Relaxed structures from a DFT study of a single Ru adatom on TiN(111), with a full layer of F in the places of the next N

They can include metastable forms and reference structures, such as a clean host or a free molecule. Learned potentials proposed many of the starting structures, and made any amorphous part.

A clean slab (F12N36O12Ti48), relaxed in r2SCAN+rVV10 with the first 48 atoms held:
108
Lattice="10.3475 0 0 -5.1737 8.9612 0 0 0 24.9" pbc="T T F"
O 1.725 0 2
O 6.898 0 2
O -0.862 1.494 2
O 4.311 1.494 2
O 1.725 2.987 2
O 6.898 2.987 2
O -0.862 4.481 2
O 4.311 4.481 2
O -3.449 5.974 2
O 1.725 5.974 2
O -0.862 7.468 2
O 4.311 7.468 2
Ti 3.449 0 2.95
Ti 8.623 0 2.95
Ti 0.862 1.494 2.95
Ti 6.036 1.494 2.95
Ti -1.725 2.987 2.95
Ti 3.449 2.987 2.95
Ti 0.862 4.481 2.95
Ti 6.036 4.481 2.95
Ti -1.725 5.974 2.95
Ti 3.449 5.974 2.95
Ti -4.311 7.468 2.95
Ti 0.862 7.468 2.95
N 0 0 4.17
N 5.174 0 4.17
N 2.587 1.494 4.17
N 7.761 1.494 4.17
N 0 2.987 4.17
N 5.174 2.987 4.17
N -2.587 4.481 4.17
N 2.587 4.481 4.17
N 0 5.974 4.17
N 5.174 5.974 4.17
N -2.587 7.468 4.17
N 2.587 7.468 4.17
Ti 1.725 0 5.389
Ti 6.898 0 5.389
Ti -0.862 1.494 5.389
Ti 4.311 1.494 5.389
Ti 1.725 2.987 5.389
Ti 6.898 2.987 5.389
Ti -0.862 4.481 5.389
Ti 4.311 4.481 5.389
Ti -3.449 5.974 5.389
Ti 1.725 5.974 5.389
Ti -0.862 7.468 5.389
Ti 4.311 7.468 5.389
N 3.449 0 6.624
N 8.623 0 6.624
N 0.862 1.494 6.624
N 6.036 1.494 6.624
N -1.725 2.987 6.624
N 3.449 2.987 6.624
N 0.862 4.481 6.624
N 6.036 4.481 6.624
N -1.725 5.974 6.624
N 3.449 5.974 6.624
N -4.311 7.468 6.624
N 0.862 7.468 6.624
Ti 0 0 7.873
Ti 5.174 0 7.873
Ti 2.587 1.494 7.873
Ti 7.761 1.494 7.873
Ti 0 2.987 7.873
Ti 5.174 2.987 7.873
Ti -2.587 4.481 7.873
Ti 2.587 4.481 7.873
Ti 0 5.974 7.873
Ti 5.174 5.974 7.873
Ti -2.587 7.468 7.873
Ti 2.587 7.468 7.873
N 1.725 0 9.081
N 6.898 0 9.081
N -0.862 1.494 9.081
N 4.311 1.494 9.081
N 1.725 2.987 9.081
N 6.898 2.987 9.081
N -0.862 4.481 9.081
N 4.311 4.481 9.081
N -3.449 5.974 9.081
N 1.725 5.974 9.081
N -0.862 7.468 9.081
N 4.311 7.468 9.081
Ti 3.449 0 10.168
Ti 8.623 0 10.168
Ti 0.862 1.494 10.168
Ti 6.036 1.494 10.168
Ti -1.725 2.987 10.168
Ti 3.449 2.987 10.168
Ti 0.862 4.481 10.168
Ti 6.036 4.481 10.168
Ti -1.725 5.974 10.168
Ti 3.449 5.974 10.168
Ti -4.311 7.468 10.168
Ti 0.862 7.468 10.168
F 0 0 11.419
F 5.174 0 11.419
F 2.587 1.494 11.419
F 7.761 1.494 11.419
F 0 2.987 11.419
F 5.174 2.987 11.419
F -2.587 4.481 11.419
F 2.587 4.481 11.419
F 0 5.974 11.419
F 5.174 5.974 11.419
F -2.587 7.468 11.419
F 2.587 7.468 11.419

A clean slab (F12N36O12Ti48), relaxed in rev-vdW-DF2 with the first 48 atoms held:
108
Lattice="10.3475 0 0 -5.1737 8.9612 0 0 0 24.9" pbc="T T F"
O 1.725 0 2
O 6.898 0 2
O -0.862 1.494 2
O 4.311 1.494 2
O 1.725 2.987 2
O 6.898 2.987 2
O -0.862 4.481 2
O 4.311 4.481 2
O -3.449 5.974 2
O 1.725 5.974 2
O -0.862 7.468 2
O 4.311 7.468 2
Ti 3.449 0 2.95
Ti 8.623 0 2.95
Ti 0.862 1.494 2.95
Ti 6.036 1.494 2.95
Ti -1.725 2.987 2.95
Ti 3.449 2.987 2.95
Ti 0.862 4.481 2.95
Ti 6.036 4.481 2.95
Ti -1.725 5.974 2.95
Ti 3.449 5.974 2.95
Ti -4.311 7.468 2.95
Ti 0.862 7.468 2.95
N 0 0 4.17
N 5.174 0 4.17
N 2.587 1.494 4.17
N 7.761 1.494 4.17
N 0 2.987 4.17
N 5.174 2.987 4.17
N -2.587 4.481 4.17
N 2.587 4.481 4.17
N 0 5.974 4.17
N 5.174 5.974 4.17
N -2.587 7.468 4.17
N 2.587 7.468 4.17
Ti 1.725 0 5.389
Ti 6.898 0 5.389
Ti -0.862 1.494 5.389
Ti 4.311 1.494 5.389
Ti 1.725 2.987 5.389
Ti 6.898 2.987 5.389
Ti -0.862 4.481 5.389
Ti 4.311 4.481 5.389
Ti -3.449 5.974 5.389
Ti 1.725 5.974 5.389
Ti -0.862 7.468 5.389
Ti 4.311 7.468 5.389
N 3.449 0 6.63
N 8.623 0 6.63
N 0.862 1.494 6.63
N 6.036 1.494 6.63
N -1.725 2.987 6.63
N 3.449 2.987 6.63
N 0.862 4.481 6.63
N 6.036 4.481 6.63
N -1.725 5.974 6.63
N 3.449 5.974 6.63
N -4.311 7.468 6.63
N 0.862 7.468 6.63
Ti 0 0 7.878
Ti 5.174 0 7.878
Ti 2.587 1.494 7.878
Ti 7.761 1.494 7.878
Ti 0 2.987 7.878
Ti 5.174 2.987 7.878
Ti -2.587 4.481 7.878
Ti 2.587 4.481 7.878
Ti 0 5.974 7.878
Ti 5.174 5.974 7.878
Ti -2.587 7.468 7.878
Ti 2.587 7.468 7.878
N 1.725 0 9.091
N 6.898 0 9.091
N -0.862 1.494 9.091
N 4.311 1.494 9.091
N 1.725 2.987 9.091
N 6.898 2.987 9.091
N -0.862 4.481 9.091
N 4.311 4.481 9.091
N -3.449 5.974 9.091
N 1.725 5.974 9.091
N -0.862 7.468 9.091
N 4.311 7.468 9.091
Ti 3.449 0 10.184
Ti 8.623 0 10.184
Ti 0.862 1.494 10.184
Ti 6.036 1.494 10.184
Ti -1.725 2.987 10.184
Ti 3.449 2.987 10.184
Ti 0.862 4.481 10.184
Ti 6.036 4.481 10.184
Ti -1.725 5.974 10.184
Ti 3.449 5.974 10.184
Ti -4.311 7.468 10.184
Ti 0.862 7.468 10.184
F 0 0 11.451
F 5.174 0 11.451
F 2.587 1.494 11.451
F 7.761 1.494 11.451
F 0 2.987 11.451
F 5.174 2.987 11.451
F -2.587 4.481 11.451
F 2.587 4.481 11.451
F 0 5.974 11.451
F 5.174 5.974 11.451
F -2.587 7.468 11.451
F 2.587 7.468 11.451

A clean slab (F12N36O12Ti48), relaxed in RPBE with the first 48 atoms held:
108
Lattice="10.3475 0 0 -5.1737 8.9612 0 0 0 24.9" pbc="T T F"
O 1.725 0 2
O 6.898 0 2
O -0.862 1.494 2
O 4.311 1.494 2
O 1.725 2.987 2
O 6.898 2.987 2
O -0.862 4.481 2
O 4.311 4.481 2
O -3.449 5.974 2
O 1.725 5.974 2
O -0.862 7.468 2
O 4.311 7.468 2
Ti 3.449 0 2.95
Ti 8.623 0 2.95
Ti 0.862 1.494 2.95
Ti 6.036 1.494 2.95
Ti -1.725 2.987 2.95
Ti 3.449 2.987 2.95
Ti 0.862 4.481 2.95
Ti 6.036 4.481 2.95
Ti -1.725 5.974 2.95
Ti 3.449 5.974 2.95
Ti -4.311 7.468 2.95
Ti 0.862 7.468 2.95
N 0 0 4.17
N 5.174 0 4.17
N 2.587 1.494 4.17
N 7.761 1.494 4.17
N 0 2.987 4.17
N 5.174 2.987 4.17
N -2.587 4.481 4.17
N 2.587 4.481 4.17
N 0 5.974 4.17
N 5.174 5.974 4.17
N -2.587 7.468 4.17
N 2.587 7.468 4.17
Ti 1.725 0 5.389
Ti 6.898 0 5.389
Ti -0.862 1.494 5.389
Ti 4.311 1.494 5.389
Ti 1.725 2.987 5.389
Ti 6.898 2.987 5.389
Ti -0.862 4.481 5.389
Ti 4.311 4.481 5.389
Ti -3.449 5.974 5.389
Ti 1.725 5.974 5.389
Ti -0.862 7.468 5.389
Ti 4.311 7.468 5.389
N 3.449 0 6.659
N 8.623 0 6.659
N 0.862 1.494 6.659
N 6.036 1.494 6.659
N -1.725 2.987 6.659
N 3.449 2.987 6.659
N 0.862 4.481 6.659
N 6.036 4.481 6.659
N -1.725 5.974 6.659
N 3.449 5.974 6.659
N -4.311 7.468 6.659
N 0.862 7.468 6.659
Ti 0 0 7.924
Ti 5.174 0 7.924
Ti 2.587 1.494 7.924
Ti 7.761 1.494 7.924
Ti 0 2.987 7.924
Ti 5.174 2.987 7.924
Ti -2.587 4.481 7.924
Ti 2.587 4.481 7.924
Ti 0 5.974 7.924
Ti 5.174 5.974 7.924
Ti -2.587 7.468 7.924
Ti 2.587 7.468 7.924
N 1.725 0 9.159
N 6.898 0 9.159
N -0.862 1.494 9.159
N 4.311 1.494 9.159
N 1.725 2.987 9.159
N 6.898 2.987 9.159
N -0.862 4.481 9.159
N 4.311 4.481 9.159
N -3.449 5.974 9.159
N 1.725 5.974 9.159
N -0.862 7.468 9.159
N 4.311 7.468 9.159
Ti 3.449 0 10.269
Ti 8.623 0 10.269
Ti 0.862 1.494 10.269
Ti 6.036 1.494 10.269
Ti -1.725 2.987 10.269
Ti 3.449 2.987 10.269
Ti 0.862 4.481 10.269
Ti 6.036 4.481 10.269
Ti -1.725 5.974 10.269
Ti 3.449 5.974 10.269
Ti -4.311 7.468 10.269
Ti 0.862 7.468 10.269
F 0 0 11.574
F 5.174 0 11.574
F 2.587 1.494 11.574
F 7.761 1.494 11.574
F 0 2.987 11.574
F 5.174 2.987 11.574
F -2.587 4.481 11.574
F 2.587 4.481 11.574
F 0 5.974 11.574
F 5.174 5.974 11.574
F -2.587 7.468 11.574
F 2.587 7.468 11.574
